Relaxed structures: SrRhSn

In SrRhSn, a fraction x of the Sr atoms was replaced by Ca. Every composition used one cell of 12 atoms with 4 of these sites, and the atoms and the lattice relaxed.

SrRhSn (P4/nmm), relaxed in r2SCAN:
{"group": "P4/nmm", "origin": 2, "cell": {"a": 4.565, "c": 7.462}, "sites": [["Rh", "2a", 0.25, 0.75, 0], ["Sn", "2c", 0.25, 0.25, 0.8118], ["Sr", "2c", 0.25, 0.25, 0.3137]]}

SrRhSn (P4/nmm), relaxed in r2SCAN+D3(BJ)-ATM:
{"group": "P4/nmm", "origin": 2, "cell": {"a": 4.535, "c": 7.429}, "sites": [["Rh", "2a", 0.25, 0.75, 0], ["Sn", "2c", 0.25, 0.25, 0.8093], ["Sr", "2c", 0.25, 0.25, 0.3159]]}

Sr3CaRh4Sn4 (I4mm), relaxed in PBEsol:
{"group": "I4mm", "cell": {"a": 6.312, "c": 14.749}, "sites": [["Ca", "2a", 0, 0, 0.1019], ["Rh", "8c", 0.2487, 0.2487, 0.2486], ["Sn", "2a", 0, 0, 0.3472], ["Sn", "2a", 0, 0, 0.8456], ["Sn", "4b", 0, 0.5, 0.1503], ["Sr", "2a", 0, 0, 0.59], ["Sr", "4b", 0, 0.5, 0.4101]]}

Sr3CaRh4Sn4 (I4mm), relaxed in r2SCAN+D3(BJ)-ATM:
{"group": "I4mm", "cell": {"a": 6.367, "c": 14.723}, "sites": [["Ca", "2a", 0, 0, 0.1023], ["Rh", "8c", 0.2491, 0.2491, 0.2486], ["Sn", "2a", 0, 0, 0.3463], ["Sn", "2a", 0, 0, 0.8455], ["Sn", "4b", 0, 0.5, 0.1508], ["Sr", "2a", 0, 0, 0.5899], ["Sr", "4b", 0, 0.5, 0.41]]}

Sr3CaRh4Sn4 (I4mm), relaxed in HSE06:
{"group": "I4mm", "cell": {"a": 6.354, "c": 14.968}, "sites": [["Ca", "2a", 0, 0, 0.1023], ["Rh", "8c", 0.2479, 0.2479, 0.2486], ["Sn", "2a", 0, 0, 0.3454], ["Sn", "2a", 0, 0, 0.8414], ["Sn", "4b", 0, 0.5, 0.153], ["Sr", "2a", 0, 0, 0.5904], ["Sr", "4b", 0, 0.5, 0.4101]]}

Sr3CaRh4Sn4 (I4mm), relaxed in HISS:
{"group": "I4mm", "cell": {"a": 6.346, "c": 14.934}, "sites": [["Ca", "2a", 0, 0, 0.103], ["Rh", "8c", 0.2482, 0.2482, 0.2486], ["Sn", "2a", 0, 0, 0.3443], ["Sn", "2a", 0, 0, 0.8406], ["Sn", "4b", 0, 0.5, 0.1539], ["Sr", "2a", 0, 0, 0.5906], ["Sr", "4b", 0, 0.5, 0.4096]]}

SrCaRh2Sn2 (Imma), relaxed in PBEsol:
{"group": "Imma", "cell": {"a": 6.28, "b": 6.28, "c": 14.515}, "sites": [["Ca", "4e", 0, 0.25, 0.8495], ["Rh", "8f", 0.2489, 0, 0.5], ["Sn", "4e", 0, 0.25, 0.0992], ["Sn", "4e", 0, 0.25, 0.6021], ["Sr", "4e", 0, 0.25, 0.3377]]}

SrCaRh2Sn2 (Imma), relaxed in r2SCAN+D3(BJ)-ATM:
{"group": "Imma", "cell": {"a": 6.328, "b": 6.331, "c": 14.494}, "sites": [["Ca", "4e", 0, 0.25, 0.3497], ["Rh", "8f", 0.2485, 0, 0], ["Sn", "4e", 0, 0.25, 0.1022], ["Sn", "4e", 0, 0.25, 0.5984], ["Sr", "4e", 0, 0.25, 0.8375]]}

SrCaRh2Sn2 (Imma), relaxed in HSE06:
{"group": "Imma", "cell": {"a": 6.323, "b": 6.327, "c": 14.711}, "sites": [["Ca", "4e", 0, 0.25, 0.4005], ["Rh", "8g", 0.25, 0.0004, 0.25], ["Sn", "4e", 0, 0.25, 0.1527], ["Sn", "4e", 0, 0.25, 0.6518], ["Sr", "4e", 0, 0.25, 0.9122]]}

SrCaRh2Sn2 (Imma), relaxed in HISS:
{"group": "Imma", "cell": {"a": 6.316, "b": 6.321, "c": 14.686}, "sites": [["Ca", "4e", 0, 0.25, 0.8999], ["Rh", "8g", 0.25, 0.0008, 0.75], ["Sn", "4e", 0, 0.25, 0.153], ["Sn", "4e", 0, 0.25, 0.6533], ["Sr", "4e", 0, 0.25, 0.4117]]}

SrCa3Rh4Sn4 (I4mm), relaxed in PBEsol:
{"group": "I4mm", "cell": {"a": 6.247, "c": 14.284}, "sites": [["Ca", "2a", 0, 0, 0.0981], ["Ca", "4b", 0, 0.5, 0.4034], ["Rh", "8c", 0.2472, 0.2472, 0.7513], ["Sn", "2a", 0, 0, 0.3503], ["Sn", "2a", 0, 0, 0.8589], ["Sn", "4b", 0, 0.5, 0.1478], ["Sr", "2a", 0, 0, 0.5853]]}

SrCa3Rh4Sn4 (I4mm), relaxed in r2SCAN+D3(BJ)-ATM:
{"group": "I4mm", "cell": {"a": 6.29, "c": 14.273}, "sites": [["Ca", "2a", 0, 0, 0.0983], ["Ca", "4b", 0, 0.5, 0.4032], ["Rh", "8c", 0.247, 0.247, 0.7513], ["Sn", "2a", 0, 0, 0.3494], ["Sn", "2a", 0, 0, 0.8592], ["Sn", "4b", 0, 0.5, 0.1482], ["Sr", "2a", 0, 0, 0.585]]}

SrCa3Rh4Sn4 (I4mm), relaxed in HSE06:
{"group": "I4mm", "cell": {"a": 6.298, "c": 14.439}, "sites": [["Ca", "2a", 0, 0, 0.0973], ["Ca", "4b", 0, 0.5, 0.4034], ["Rh", "8c", 0.2484, 0.2484, 0.7513], ["Sn", "2a", 0, 0, 0.3486], ["Sn", "2a", 0, 0, 0.8549], ["Sn", "4b", 0, 0.5, 0.1508], ["Sr", "2a", 0, 0, 0.5856]]}

SrCa3Rh4Sn4 (I4mm), relaxed in HISS:
{"group": "I4mm", "cell": {"a": 6.292, "c": 14.411}, "sites": [["Ca", "2a", 0, 0, 0.0976], ["Ca", "4b", 0, 0.5, 0.4028], ["Rh", "8c", 0.2491, 0.2491, 0.7513], ["Sn", "2a", 0, 0, 0.3486], ["Sn", "2a", 0, 0, 0.8532], ["Sn", "4b", 0, 0.5, 0.1518], ["Sr", "2a", 0, 0, 0.5864]]}

CaRhSn (P4/nmm), relaxed in PBEsol:
{"group": "P4/nmm", "origin": 2, "cell": {"a": 4.395, "c": 7.016}, "sites": [["Ca", "2c", 0.25, 0.25, 0.3104], ["Rh", "2a", 0.25, 0.75, 0], ["Sn", "2c", 0.25, 0.25, 0.7873]]}

CaRhSn (P4/nmm), relaxed in r2SCAN+D3(BJ)-ATM:
{"group": "P4/nmm", "origin": 2, "cell": {"a": 4.423, "c": 7.011}, "sites": [["Ca", "2c", 0.25, 0.25, 0.6898], ["Rh", "2a", 0.25, 0.75, 0], ["Sn", "2c", 0.25, 0.25, 0.2121]]}

CaRhSn (P4/nmm), relaxed in HSE06:
{"group": "P4/nmm", "origin": 2, "cell": {"a": 4.432, "c": 7.084}, "sites": [["Ca", "2c", 0.25, 0.25, 0.3109], ["Rh", "2a", 0.25, 0.75, 0], ["Sn", "2c", 0.25, 0.25, 0.7931]]}

CaRhSn (P4/nmm), relaxed in HISS:
{"group": "P4/nmm", "origin": 2, "cell": {"a": 4.429, "c": 7.068}, "sites": [["Ca", "2c", 0.25, 0.25, 0.3098], ["Rh", "2a", 0.25, 0.75, 0], ["Sn", "2c", 0.25, 0.25, 0.7949]]}
